Relaxed point defects in CuSBaSrF3 (P4/nmm)

Each is one defect in a periodic cell, named by the atoms that it adds and removes. Nearby atoms may have rearranged, and its site needn't be the most stable one. Unless it was free, the lattice is the bulk crystal's, which may come from another functional.

One interstitial F atom (Ba16Cu16F49S16Sr16, charge -1), loosely relaxed in r2SCAN:
113
Lattice="8.1907 8.1907 0 -8.1907 8.1907 0 0 0 14.8421" pbc="T T T"
Cu -0.99 1.01 0.004
Cu -0.992 5.129 0.005
Cu 3.07 5.079 0.009
Cu 1.008 7.134 -0.001
Cu -3.062 7.198 -0.001
Cu -1.058 9.198 0.005
Cu -5.119 9.25 0.011
Cu -1.056 13.321 0.005
S 1.031 1.03 1.293
S -3.07 5.116 1.263
S 1.03 5.112 1.293
S 5.111 5.111 1.291
S -3.078 9.22 1.293
S 1.023 9.216 1.262
S 5.122 9.217 1.263
S 1.021 13.307 1.263
Ba -1.073 3.071 2.875
Ba -5.117 7.118 2.874
Ba -1.026 7.165 2.948
Ba 3.073 7.214 2.872
Ba 7.163 7.166 2.95
Ba -0.978 11.259 2.872
Ba 3.073 11.263 2.911
Ba -5.119 11.26 3.092
F -1.025 1.029 4.54
F 0.878 3.07 4.455
F -1.025 5.114 4.539
F 3.069 5.266 4.452
F -7.162 7.164 4.538
F -3.076 7.164 4.538
F 1.028 7.168 4.537
F 5.111 7.166 4.54
F -5.119 9.068 4.457
F -1.021 9.217 4.538
F 3.07 9.227 4.537
F -2.924 11.259 4.452
F 1.038 11.261 4.537
F 5.104 11.261 4.537
F -1.024 13.302 4.54
F 3.071 13.295 4.539
Sr 1.111 1.111 5.978
F 3.076 3.079 5.967
Sr 1.112 5.03 5.979
Sr 5.025 5.024 5.979
Sr -3.058 5.131 5.982
Sr 1.011 9.201 5.983
Sr 5.132 9.2 5.982
Sr -3.159 9.301 5.978
Sr 1.01 13.322 5.984
F -1.021 1.024 7.418
F -1.022 5.119 7.418
F -7.166 7.17 7.418
F -3.071 7.169 7.417
F 1.023 7.164 7.418
F 5.117 7.161 7.418
F -1.026 9.213 7.418
F 3.071 9.223 7.425
F 1.033 11.261 7.425
F 5.109 11.262 7.424
F -1.029 13.307 7.418
F 3.072 13.3 7.425
F 0.9 3.07 7.502
F 3.068 5.242 7.506
F -5.119 9.091 7.502
F -2.949 11.258 7.504
Sr 3.071 3.071 8.718
Sr -1.023 7.166 8.833
Sr 7.166 7.165 8.831
Sr -1.063 3.072 8.881
Sr -5.118 7.127 8.88
Sr 3.071 7.205 8.882
Sr -0.985 11.261 8.882
Sr 3.071 11.262 8.858
F 1.026 3.071 10.292
F -1.033 5.124 10.308
F 3.071 5.116 10.294
F -3.066 7.157 10.307
F 1.018 7.176 10.307
F 5.125 7.176 10.307
F -5.119 9.216 10.292
F -1.014 9.208 10.308
F 3.071 9.235 10.33
F 7.157 9.209 10.307
F -3.074 11.261 10.293
F 1.044 11.261 10.329
F 5.098 11.262 10.328
F -1.014 13.315 10.308
F 3.072 13.29 10.329
F 1.019 15.348 10.306
Ba 1.035 1.034 11.907
Ba -3.066 5.124 11.947
Ba 1.036 5.108 11.907
Ba 5.108 5.107 11.907
Ba -3.082 9.225 11.907
Ba 1.017 9.208 11.949
Ba 5.126 9.209 11.947
Ba 1.017 13.315 11.947
S -1.021 3.072 13.548
S 3.071 3.069 13.517
S -1.025 7.166 13.539
S 7.167 7.166 13.539
S -1.027 11.26 13.549
S 3.072 11.262 13.533
S -5.119 7.164 13.552
S 3.07 7.17 13.554
Cu 1.063 3.071 14.837
Cu 5.132 7.136 14.84
Cu -7.18 7.199 14.84
Cu 3.077 9.224 14.835
Cu -3.113 11.259 14.837
Cu 1.028 11.263 14.815
Cu 5.115 11.262 14.815
Cu 3.07 13.302 14.835

One interstitial S atom (Ba16Cu16F48S17Sr16, charge -2), loosely relaxed in r2SCAN:
113
Lattice="8.1907 8.1907 0 -8.1907 8.1907 0 0 0 14.8421" pbc="T T T"
Cu 1.131 3.226 0.013
Cu 3.096 5.076 0.014
Cu -3.045 7.13 0.009
Cu 0.958 7.178 0.001
Cu -0.899 9.218 0.022
Cu 0.974 11.195 0.026
Cu -5.097 5.238 0.104
Cu -6.633 7.881 0.126
Cu 6.188 9.042 0.084
Cu -2.971 11.298 0.08
Cu -4.942 9.653 0.383
S -3.017 5.093 1.339
S 1.026 5.121 1.287
S -2.901 9.163 1.35
S 1.051 13.215 1.281
S 1.058 9.167 1.351
S -3.061 13.244 1.401
S 4.891 9.118 1.756
S -6.573 9.102 2.119
Ba -0.902 2.946 2.767
Ba -0.871 15.339 2.818
Ba -0.953 7.12 2.907
Ba -0.94 11.226 2.925
Ba 3.072 11.262 2.91
Ba 3.049 7.074 2.952
Ba -4.896 7.04 3.074
Ba -4.951 11.289 3.117
F -0.96 0.969 4.525
F -2.992 3.036 4.508
F -0.958 5.025 4.499
F 5.196 7.115 4.529
F -0.952 13.314 4.542
F 1.08 3.081 4.59
F 1.033 7.126 4.602
F -0.955 9.176 4.572
F 3.079 9.176 4.568
F 1.06 11.234 4.601
F 1.116 15.259 4.614
F 3.121 5.141 4.691
F -2.878 7.116 4.673
F -4.92 9.177 4.747
F -2.902 11.257 4.67
F 3.133 13.197 4.668
Sr -7.107 9.179 5.919
Sr 5.174 9.186 5.911
Sr -2.987 5.04 5.988
Sr 1.037 5.085 6.008
Sr 1.074 9.189 5.989
Sr -2.987 13.324 6.01
Sr 1.058 13.276 6.015
Sr -2.958 9.191 6.067
F -0.986 1.008 7.398
F 1.042 3.036 7.425
F -5.068 5.098 7.433
F -0.985 5.106 7.421
F 3.114 5.109 7.442
F -3.035 7.122 7.441
F -7.156 7.157 7.431
F 1.048 7.15 7.434
F 5.148 7.168 7.419
F 3.112 9.197 7.417
F 5.144 11.211 7.408
F -5.085 9.207 7.458
F -0.941 9.22 7.471
F 1.039 11.232 7.453
F -3.023 11.262 7.467
F -0.978 13.293 7.454
Sr -5.13 7.174 8.841
Sr -1.023 3.072 8.866
Sr -0.995 7.19 8.871
Sr 3.091 7.169 8.865
Sr -5.108 11.25 8.856
Sr 3.068 11.243 8.866
Sr -0.988 11.254 8.921
Sr -1.012 15.35 8.873
F -1.025 1.025 10.248
F -3.108 3.107 10.235
F -1.06 5.18 10.209
F -3.077 7.294 10.211
F 2.934 13.317 10.222
F 1.026 3.105 10.269
F 3.02 5.117 10.253
F 1.04 7.2 10.288
F 5.115 7.163 10.271
F -5.09 9.221 10.293
F -1.005 9.215 10.339
F 3.086 9.21 10.302
F -3.065 11.208 10.274
F -1.026 13.294 10.297
F 1.014 15.342 10.304
F 1.036 11.266 10.353
Ba -3.22 5.274 11.79
Ba 1.023 1.043 11.871
Ba 5.044 5.056 11.878
Ba 0.959 5.159 11.921
Ba 5.169 9.248 11.921
Ba -3.068 9.225 12.005
Ba 1.048 9.216 11.982
Ba 0.966 13.33 12.043
S -1.331 3.568 13.137
S -1.04 7.253 13.508
S -1.04 11.186 13.513
S -1.304 15.028 13.458
S -5.074 7.128 13.562
S 2.977 7.164 13.569
S 3.006 11.184 13.586
S -5.06 11.272 13.55
S 0.02 1.298 14.561
Cu -3.125 3.384 14.556
Cu -0.999 5.203 14.748
Cu 4.968 6.878 14.724
Cu 3.426 9.198 14.83
Cu -0.998 13.171 14.836

One interstitial S atom (Ba16Cu16F48S17Sr16, charge -1, atomic moments summing to 0.7 μB), loosely relaxed in r2SCAN:
113
Lattice="8.1907 8.1907 0 -8.1907 8.1907 0 0 0 14.8421" pbc="T T T"
S 0.239 1.502 0.004
Cu -2.973 7.168 0.004
Cu 6.507 8.658 0.016
Cu -0.996 9.239 0.016
Cu 2.944 9.249 0.003
Cu 1.027 11.234 0.018
Cu -5.089 5.117 0.095
Cu -6.502 7.994 0.303
S -3.019 5.124 1.301
S 1.037 5.236 1.325
S 4.914 9.345 1.331
S 1.045 13.231 1.302
S -2.913 9.163 1.448
S 1.005 9.21 1.358
S -3.06 13.24 1.396
S -6.847 8.93 2.302
Ba -0.936 2.955 2.813
Ba -0.956 7.117 2.945
Ba 3.115 7.164 2.908
Ba 3.085 11.254 2.935
Ba -5.023 11.223 2.991
Ba -0.952 11.231 2.951
Ba -0.948 15.256 2.957
Ba -4.914 6.993 3.107
F -2.999 3.029 4.525
F -0.968 5.029 4.522
F 1.076 3.062 4.575
F 3.115 5.116 4.572
F 1.084 7.136 4.564
F 5.151 7.137 4.558
F -0.964 9.179 4.579
F 3.103 9.192 4.56
F 7.172 9.153 4.572
F -2.991 11.241 4.612
F 1.062 11.228 4.606
F -0.985 13.257 4.616
F -2.895 7.107 4.691
F -4.96 9.159 4.691
F 3.135 13.174 4.697
F 1.091 15.205 4.682
Sr -7.125 9.167 5.928
Sr -2.99 5.041 6.023
Sr 1.053 5.08 5.971
Sr -2.993 9.195 6.048
Sr 1.07 9.182 5.99
Sr 5.159 9.197 5.973
Sr -3.043 13.297 6.005
Sr 1.054 13.251 6.062
F -0.991 1.01 7.429
F 1.033 3.037 7.42
F -0.971 5.094 7.428
F 3.091 5.104 7.42
F 1.043 7.141 7.414
F 5.138 7.156 7.425
F -0.962 9.211 7.448
F 3.101 9.207 7.426
F 5.141 11.219 7.44
F -3.046 11.254 7.446
F -5.073 5.101 7.468
F -3.052 7.13 7.452
F -5.098 9.2 7.452
F 1.045 11.214 7.465
F -1.007 13.299 7.461
F 1.03 15.34 7.465
Sr -1.007 7.168 8.843
Sr 3.08 7.168 8.842
Sr -5.131 11.241 8.841
Sr -1.019 3.062 8.879
Sr -5.133 7.175 8.861
Sr -0.994 11.26 8.876
Sr 3.075 11.258 8.882
Sr -1.013 15.363 8.88
F 3.031 5.116 10.24
F -1.067 5.165 10.245
F -3.077 7.232 10.244
F -3.068 11.231 10.238
F -3.102 3.105 10.279
F 1.022 3.088 10.287
F -7.177 7.182 10.338
F 1.03 7.203 10.266
F 5.102 7.179 10.27
F -5.134 9.224 10.32
F -1 9.215 10.281
F 3.065 9.211 10.286
F 7.141 9.219 10.3
F 1.027 11.289 10.329
F -1.012 13.3 10.298
F 2.989 13.334 10.278
Ba 5.074 5.085 11.832
Ba 0.984 1.059 11.948
Ba -3.171 5.219 11.882
Ba 0.971 5.174 11.873
Ba -3.039 9.23 11.889
Ba 1.028 9.238 11.936
Ba 5.087 9.244 11.931
Ba 1.003 13.339 12.005
S -1.264 3.413 13.244
S -1.215 15.139 13.437
S -1.015 7.247 13.503
S 3.009 7.185 13.534
S -1.012 11.216 13.505
S -5.041 11.293 13.521
S 3.019 11.281 13.514
S -5.066 7.208 13.636
Cu -3.076 3.135 14.743
Cu -1.006 5.168 14.746
Cu 4.989 6.748 14.679
Cu 1.108 3.514 14.754
Cu 3.075 5.11 14.823
Cu 0.98 7.244 14.833
Cu -4.522 9.436 14.761
Cu -2.924 11.403 14.814
Cu -0.942 13.233 14.839

One interstitial Ba atom (Ba17Cu16F48S16Sr16, charge +2), relaxed in r2SCAN:
113
Lattice="8.1907 8.1907 0 -8.1907 8.1907 0 0 0 14.8421" pbc="T T T"
S 1.012 1.017 1.265
S -3.082 5.109 1.293
S 1.012 5.126 1.266
S -3.06 9.207 1.265
S 1.035 9.224 1.293
S 5.109 9.224 1.295
S -3.06 13.317 1.266
S 1.034 13.3 1.294
Ba 3.071 3.071 2.485
Ba -1.024 7.166 2.796
Ba 7.168 7.167 2.797
Ba -1.06 3.073 2.858
Ba -5.118 7.129 2.858
Ba 3.069 7.202 2.859
Ba -0.987 11.26 2.858
Ba 3.071 11.261 2.881
F 0.99 3.074 4.513
F -1.075 5.142 4.503
F 3.067 5.156 4.52
F -3.049 7.116 4.502
F 0.999 7.216 4.502
F 5.139 7.215 4.502
F -5.115 9.178 4.516
F -0.975 9.191 4.503
F 3.07 9.217 4.532
F 7.119 9.194 4.504
F -3.039 11.261 4.513
F 1.027 11.26 4.53
F 5.116 11.262 4.53
F -0.976 13.329 4.503
F 3.071 13.305 4.532
F 1.004 15.308 4.503
Ba 3.071 3.07 5.925
Sr -3.112 5.079 5.971
Sr 0.793 5.347 5.962
Sr 5.345 5.346 5.961
Sr -7.394 8.985 5.964
Sr -2.842 8.984 5.963
Sr 1.063 9.252 5.971
Sr 5.079 9.254 5.972
Sr 1.063 13.268 5.972
F -3.071 3.072 7.422
F 1.011 3.075 7.428
F -5.119 5.119 7.423
F -1.067 5.139 7.439
F 3.071 5.127 7.433
F -3.053 7.124 7.438
F 1.004 7.206 7.438
F 5.134 7.206 7.438
F -5.12 9.203 7.43
F -0.982 9.192 7.439
F 3.07 9.213 7.423
F 7.127 9.197 7.44
F -3.06 11.255 7.428
F 1.023 11.26 7.422
F -0.986 13.323 7.439
F 1.006 15.315 7.439
Sr -1.055 3.072 8.9
Sr -5.118 7.135 8.9
Sr -1.024 7.165 8.944
Sr 3.069 7.196 8.899
Sr 7.166 7.165 8.944
Sr -0.994 11.259 8.9
Sr 3.071 11.261 8.876
Sr 3.072 3.071 9.189
F -1.017 1.03 10.319
F -1.017 5.113 10.319
F -7.16 7.173 10.318
F -3.078 7.173 10.318
F 1.029 7.159 10.317
F 5.111 7.159 10.318
F -1.031 9.218 10.319
F 3.071 9.22 10.302
F 1.03 11.26 10.302
F 5.112 11.262 10.302
F -1.031 13.301 10.319
F 3.072 13.302 10.303
F 0.997 3.072 10.366
F 3.07 5.145 10.368
F -5.118 9.187 10.368
F -3.046 11.261 10.367
Ba -3.079 5.111 11.945
Ba 1.032 9.221 11.945
Ba 5.11 9.222 11.945
Ba 1.032 13.301 11.945
Ba 1.001 1 12.005
Ba 1 5.142 12.004
Ba 5.141 5.141 12.004
Ba -3.049 9.19 12.005
S -1.063 3.07 13.527
S -5.12 7.133 13.532
S 3.072 7.199 13.532
S -0.986 11.262 13.526
S 3.071 11.262 13.533
S 3.072 3.071 13.632
S -1.024 7.166 13.579
S 7.167 7.166 13.579
Cu 0.906 3.073 14.781
Cu -1.064 5.095 14.839
Cu 3.072 5.24 14.818
Cu -3.096 7.126 14.832
Cu 1.048 7.207 14.833
Cu 5.096 7.207 14.833
Cu -5.118 9.094 14.819
Cu -0.982 9.239 14.839
Cu 3.073 9.246 14.839
Cu 7.126 9.238 14.84
Cu -2.952 11.264 14.783
Cu 1.051 11.262 14.83
Cu 5.091 11.261 14.831
Cu -0.983 13.286 14.84
Cu 3.071 13.277 14.84
Cu 1.047 15.317 14.833

One interstitial Sr atom (Ba16Cu16F48S16Sr17, charge +2), relaxed in r2SCAN:
113
Lattice="8.1907 8.1907 0 -8.1907 8.1907 0 0 0 14.8421" pbc="T T T"
Cu -1.063 5.095 -0.001
Cu -0.983 9.237 -0.001
Cu 3.074 9.238 0.001
Cu 7.127 9.236 0
Cu -0.984 13.286 -0.001
Cu 3.071 13.283 0.001
S 1.014 1.018 1.277
S -3.081 5.11 1.303
S 1.014 5.125 1.278
S -3.061 9.208 1.277
S 1.033 9.222 1.303
S 5.111 9.222 1.305
S -3.061 13.316 1.279
S 1.032 13.301 1.304
Ba 3.07 3.07 2.533
Ba -1.023 7.165 2.81
Ba -1.022 15.357 2.811
Ba -1.033 3.071 2.877
Ba -5.121 7.156 2.877
Ba 3.07 7.177 2.878
Ba -1.012 11.262 2.877
Ba 3.07 11.261 2.887
F -3.066 3.071 4.534
F -5.119 5.124 4.535
F -1.058 5.131 4.513
F -3.059 7.132 4.512
F 1.011 7.199 4.512
F 5.133 7.201 4.513
F -0.991 9.201 4.513
F 3.071 9.208 4.536
F 7.132 9.2 4.514
F 1.018 11.26 4.535
F -0.989 13.323 4.514
F 1.01 15.322 4.513
F 1.085 3.07 4.574
F 3.071 5.059 4.577
F -5.119 9.274 4.575
F -3.133 11.263 4.573
Sr 3.071 3.071 5.928
Sr 0.828 0.828 5.967
Sr -3.105 5.085 5.973
Sr 0.828 5.312 5.967
Sr 5.314 5.314 5.967
Sr -2.878 9.019 5.967
Sr 1.056 9.246 5.973
Sr 5.085 9.248 5.974
Sr 1.057 13.275 5.974
F -3.068 3.071 7.42
F 1.097 3.071 7.363
F 3.073 5.043 7.366
F -5.119 5.122 7.421
F -1.052 5.126 7.437
F -3.065 7.14 7.436
F 1.015 7.192 7.436
F 5.127 7.194 7.436
F -0.998 9.205 7.437
F 3.071 9.21 7.421
F 7.139 9.206 7.437
F -5.122 9.289 7.365
F -3.146 11.261 7.363
F 1.02 11.261 7.421
F -0.996 13.317 7.437
F 1.015 15.328 7.437
Sr -1.043 3.07 8.887
Sr -5.12 7.148 8.886
Sr -1.025 7.165 8.932
Sr 3.071 7.184 8.886
Sr 7.166 7.166 8.931
Sr -1.006 11.261 8.887
Sr 3.071 11.261 8.873
Sr 3.071 3.07 9.141
F -1.015 1.03 10.311
F -3.07 3.07 10.292
F 0.999 3.071 10.337
F -5.12 5.121 10.293
F -1.016 5.111 10.311
F 3.071 5.143 10.339
F -7.16 7.175 10.309
F -3.079 7.174 10.31
F 1.03 7.157 10.309
F 5.112 7.157 10.309
F -5.119 9.189 10.339
F -1.033 9.22 10.311
F 3.071 9.211 10.293
F -3.048 11.261 10.337
F 1.022 11.261 10.292
F -1.032 13.302 10.31
Ba -3.08 5.112 11.94
Ba 1.031 9.22 11.939
Ba 5.111 9.219 11.939
Ba 1.031 13.302 11.94
Ba 1.005 1.004 11.994
Ba 1.005 5.137 11.993
Ba 5.138 5.138 11.992
Ba -3.054 9.194 11.993
S -1.056 3.07 13.531
S -5.121 7.141 13.538
S 3.071 7.191 13.537
S -0.992 11.261 13.531
S 3.071 11.261 13.536
S 3.071 3.071 13.628
S -1.025 7.166 13.578
S 7.166 7.166 13.578
Cu 0.916 3.074 14.794
Cu 3.073 5.226 14.83
Cu -3.095 7.126 14.835
Cu 1.046 7.206 14.835
Cu 5.097 7.206 14.835
Cu -5.118 9.109 14.831
Cu -2.963 11.265 14.795
Cu 1.048 11.262 14.833
Cu 5.093 11.26 14.833
Cu 1.045 15.317 14.836

One interstitial Cu atom (Ba16Cu17F48S16Sr16, charge +1), relaxed in r2SCAN:
113
Lattice="8.1907 8.1907 0 -8.1907 8.1907 0 0 0 14.8421" pbc="T T T"
Cu -1.033 1.061 0.006
Cu 2.167 2.451 0.018
Cu 0.123 3.613 0.013
Cu 3.074 5.065 0.006
Cu -2.974 7.158 0.002
Cu 3.101 9.205 0.003
Cu -0.953 9.252 0.003
Cu -3.197 11.236 0.007
Cu -1.023 13.312 0.009
Cu 3.053 13.257 0.006
Cu 1.06 15.238 0
Cu -1.103 5.626 0.197
Cu -4.926 8.572 0.197
S -3.064 5.111 1.301
S 1.035 5.155 1.286
S -7.119 9.2 1.252
S -3.041 9.232 1.298
S 1.037 9.226 1.346
S 5.152 9.221 1.316
S -3.077 13.298 1.302
S 1.047 13.309 1.347
Ba 3.102 7.177 2.917
Ba 3.083 11.248 2.92
Ba -1.012 11.283 2.913
Ba -1.019 15.351 2.914
Ba -1.045 3.074 2.991
Ba -5.099 7.107 3.015
Ba -1.01 7.22 3.006
Ba -5.076 11.272 3.01
F -1.001 1.015 4.549
F 5.136 7.167 4.538
F 3.087 9.21 4.545
F 1.033 11.265 4.539
F -1.018 13.318 4.542
F -3.069 3.075 4.569
F 1.032 3.072 4.561
F -1.013 5.131 4.566
F 3.077 5.135 4.558
F -7.166 7.172 4.554
F -3.055 7.17 4.597
F 1.049 7.165 4.553
F -5.104 9.203 4.57
F -1.024 9.251 4.575
F -3.046 11.262 4.572
F 3.095 13.275 4.586
Sr -3.056 5.112 6.034
Sr 1.036 5.123 6.018
Sr -7.153 9.217 6.018
Sr -3.06 9.226 6.036
Sr 1.04 9.224 5.996
Sr 5.129 9.21 5.998
Sr -3.057 13.319 6.003
Sr 1.029 13.303 5.998
F -1.01 1.031 7.424
F -3.054 3.065 7.437
F 1.038 3.073 7.444
F -5.112 5.124 7.435
F -1.008 5.114 7.442
F 3.081 5.117 7.43
F -7.146 7.167 7.423
F -3.062 7.169 7.444
F 1.026 7.17 7.423
F 5.13 7.17 7.415
F -5.11 9.224 7.447
F -1.01 9.213 7.434
F 3.082 9.219 7.418
F -3.068 11.271 7.438
F 1.034 11.263 7.42
F -1.014 13.311 7.418
Sr 3.074 7.172 8.845
Sr -1 15.364 8.842
Sr -1.01 3.063 8.885
Sr -5.108 7.167 8.874
Sr -1.013 7.171 8.87
Sr -5.103 11.277 8.894
Sr -1.009 11.264 8.855
Sr 3.081 11.264 8.857
F 5.136 7.178 10.249
F 1.036 3.075 10.327
F -5.11 5.113 10.306
F -1.016 5.123 10.303
F 3.093 5.153 10.309
F -7.155 7.16 10.306
F -3.059 7.165 10.31
F 1.033 7.185 10.3
F -5.101 9.213 10.312
F -1.007 9.221 10.304
F 3.065 9.214 10.285
F 7.181 9.195 10.307
F 5.12 11.247 10.303
F -3.036 11.283 10.307
F 1.035 11.261 10.291
F -0.981 13.319 10.27
Ba -3.069 5.101 11.917
Ba 1.035 5.159 11.908
Ba -7.157 9.189 11.923
Ba -3.035 9.226 11.917
Ba 1.044 9.244 11.924
Ba 5.09 9.175 11.904
Ba 1.027 13.282 11.922
Ba -2.994 13.369 11.898
S 3.248 3.249 13.24
S -1.173 2.925 13.328
S -5.113 7.047 13.449
S -0.99 7.25 13.476
S 3.082 7.169 13.579
S 3.069 11.241 13.574
S -1.013 11.28 13.585
S -0.993 15.353 13.585
Cu -3.039 3.079 14.838
Cu 5.139 7.165 14.84
Cu 1.043 7.295 14.838
Cu 1.025 11.275 14.835

F in place of one S atom (Ba16Cu16F49S15Sr16, charge +1), loosely relaxed in r2SCAN:
112
Lattice="8.1907 8.1907 0 -8.1907 8.1907 0 0 0 14.8421" pbc="T T T"
Cu -1.041 5.224 0.005
Cu 3.083 5.229 0.008
Cu 1.023 7.214 0.005
Cu -0.991 9.207 0.008
Cu 3.036 9.211 0.01
Cu 1.024 11.22 0.004
Cu -1.033 13.192 0.015
Cu 3.079 13.191 0.018
S -3.072 5.118 1.281
S 5.12 5.122 1.28
S 1.024 9.216 1.305
S 1.023 5.183 1.355
S -3.007 9.215 1.367
S 5.057 9.216 1.365
S 1.024 13.249 1.358
F 1.025 1.026 2.302
Ba -0.957 3.004 2.884
Ba -5.182 7.234 2.883
Ba 7.232 7.237 2.884
Ba -5.184 11.194 2.884
Ba -1.039 7.16 2.954
Ba 3.086 7.16 2.954
Ba -1.034 11.273 2.953
Ba 3.08 11.273 2.957
F -3.034 3.066 4.509
F -1.018 5.083 4.508
F 3.066 5.084 4.508
F -5.126 5.157 4.507
F -3.108 7.174 4.51
F 1.024 7.166 4.549
F 5.157 7.173 4.51
F -3.108 11.259 4.511
F -1.018 13.349 4.508
F 1.025 3.082 4.566
F -5.11 9.215 4.568
F -1.024 9.216 4.553
F 3.073 9.214 4.552
F 7.158 9.215 4.568
F 1.022 11.264 4.551
F 1.024 15.35 4.566
Sr -3.073 5.12 5.945
Sr 5.12 5.121 5.946
Sr 1.024 1.026 5.975
Sr 1.024 5.113 5.973
Sr -3.078 9.215 5.972
Sr 1.025 9.215 5.983
Sr 5.125 9.214 5.973
Sr 1.025 13.316 5.971
F -1.024 1.025 7.428
F -3.068 3.076 7.403
F 1.023 3.073 7.427
F -5.116 5.124 7.404
F -1.028 5.116 7.403
F 3.075 5.115 7.404
F -7.167 7.167 7.426
F -3.075 7.164 7.404
F 1.024 7.163 7.409
F 5.124 7.164 7.405
F -5.119 9.215 7.427
F -1.028 9.216 7.41
F 3.076 9.215 7.411
F -3.076 11.267 7.404
F 1.023 11.267 7.411
F -1.026 13.315 7.403
Sr -1.022 3.07 8.838
Sr 3.069 3.07 8.839
Sr -5.121 7.169 8.839
Sr -1.03 7.16 8.818
Sr 3.079 7.16 8.818
Sr 7.17 7.17 8.839
Sr -1.031 11.27 8.818
Sr 3.079 11.269 8.818
F -1.017 1.025 10.308
F -3.069 3.086 10.291
F 1.023 3.066 10.308
F -5.106 5.121 10.293
F -1.036 5.117 10.294
F 3.085 5.117 10.294
F -7.166 7.172 10.307
F -3.072 7.153 10.292
F 1.024 7.173 10.257
F 5.122 7.153 10.292
F -5.125 9.214 10.306
F -1.015 9.215 10.258
F 3.064 9.214 10.257
F -3.073 11.276 10.292
F 1.023 11.256 10.258
F -1.036 13.312 10.293
Ba 1.026 5.146 11.849
Ba -3.047 9.214 11.846
Ba 5.089 9.215 11.844
Ba 1.025 13.285 11.85
Ba -3.073 5.118 11.924
Ba 5.12 5.119 11.925
Ba 1.029 9.214 11.882
Ba -7.163 9.212 11.96
S -1.01 7.183 13.505
S 3.057 7.185 13.504
S -1.01 11.243 13.505
S 3.057 11.243 13.507
S -0.981 3.026 13.66
S -5.161 7.208 13.663
S 7.207 7.209 13.66
S -5.157 11.217 13.658
Cu 1.028 3.542 14.648
Cu 1.02 14.887 14.649
Cu -4.639 9.213 14.653
Cu 6.692 9.212 14.654
Cu -2.976 7.148 14.838
Cu 5.022 7.155 14.838
Cu -2.978 11.278 14.839
Cu 5.022 11.276 14.838

F in place of one Ba atom (Ba15Cu16F49S16Sr16, charge -3), relaxed in r2SCAN:
112
Lattice="8.1907 8.1907 0 -8.1907 8.1907 0 0 0 14.8421" pbc="T T T"
Cu 1.056 7.141 0.006
Cu -3.018 7.203 0.021
Cu -1.025 9.213 0.022
Cu -3.013 11.222 0.024
Cu 1.05 11.282 0.008
Cu -0.929 5.16 0.092
Cu 3.035 5.194 0.095
Cu 3.034 13.231 0.093
Cu -0.933 13.274 0.089
S 1.047 9.212 1.317
S -3.055 5.124 1.355
S 1.044 5.225 1.418
S -3.028 9.213 1.384
S 5.12 9.213 1.391
S 1.044 13.203 1.414
S -3.053 13.304 1.354
S -7.133 9.215 1.51
Ba -1.008 3.087 2.893
Ba 3.088 3.104 2.861
Ba -5.104 7.13 2.859
Ba -0.996 7.171 2.917
Ba -0.994 11.256 2.916
Ba -1.007 15.34 2.895
Ba 3.096 7.185 2.96
Ba 3.096 11.241 2.958
F -1.02 1.021 4.518
F 1.053 3.102 4.51
F -3.064 7.175 4.542
F -5.065 9.21 4.478
F -3.062 11.246 4.542
F 1.056 15.319 4.511
F -3.037 3.065 4.569
F -5.098 5.118 4.569
F -0.999 5.131 4.567
F 3.09 5.114 4.57
F 1.031 7.179 4.593
F 5.155 7.165 4.57
F -1.018 9.213 4.568
F 3.089 9.212 4.61
F 1.034 11.245 4.592
F -0.994 13.292 4.569
Sr -7.113 9.212 5.907
Sr -3.043 5.147 5.995
Sr 1.048 5.122 6.036
Sr -3.06 9.21 5.997
Sr 1.002 9.213 6.032
Sr -3.043 13.276 5.997
Sr 1.052 13.301 6.037
Sr 5.148 9.213 6.168
F -0.869 1.021 7.319
F 1.056 3.048 7.343
F -7.132 7.181 7.345
F -3.042 3.199 7.374
F 5.152 7.036 7.375
F -3.035 7.173 7.441
F -5.097 9.208 7.351
F 2.959 9.215 7.4
F -3.034 11.244 7.439
F -5.092 5.096 7.453
F -0.993 5.121 7.463
F 3.097 5.135 7.451
F 1.048 7.166 7.488
F -1.024 9.21 7.477
F 1.048 11.259 7.488
F -0.991 13.298 7.461
Sr -1.03 2.951 8.906
Sr 3.056 3.063 8.88
Sr -0.992 7.138 8.939
Sr -5.134 7.17 8.882
Sr 3.213 7.255 8.937
Sr 7.163 7.286 8.907
F 5.134 9.216 8.882
Sr 3.21 11.174 8.938
Sr -0.993 11.285 8.939
F 1.04 3.28 10.124
F 1.04 15.151 10.126
F -5.006 9.213 10.161
F -3.062 7.15 10.344
F -3.064 11.276 10.344
F -0.765 1.024 10.367
F -3.004 3.221 10.428
F -5.05 5.102 10.358
F -1.038 5.135 10.381
F 3.143 5.131 10.356
F 5.188 7.022 10.43
F 1.058 7.144 10.373
F -1.059 9.213 10.37
F 1.053 11.281 10.373
F -1.032 13.293 10.38
F 3.015 9.214 10.484
Ba 5.339 9.217 11.771
Ba 1.053 4.975 11.948
Ba -3.239 9.214 11.934
Ba 1.054 13.452 11.948
Ba -3.052 5.162 12.044
Ba 0.997 9.213 12.005
Ba -3.051 13.266 12.041
S -1.017 7.177 13.587
S 3.093 7.178 13.567
S -1.017 11.247 13.586
S 3.092 11.251 13.569
S -1.017 3.13 13.684
S 3.081 3.115 13.704
S -5.112 7.124 13.7
S -1.017 15.303 13.682
Cu 1.013 2.399 14.508
Cu -7.179 7.84 14.509
Cu 5.087 7.233 14.838
Cu -5.008 9.213 14.836
Cu 3.124 9.213 14.84
Cu 7.023 9.217 14.761
Cu 5.084 11.185 14.837
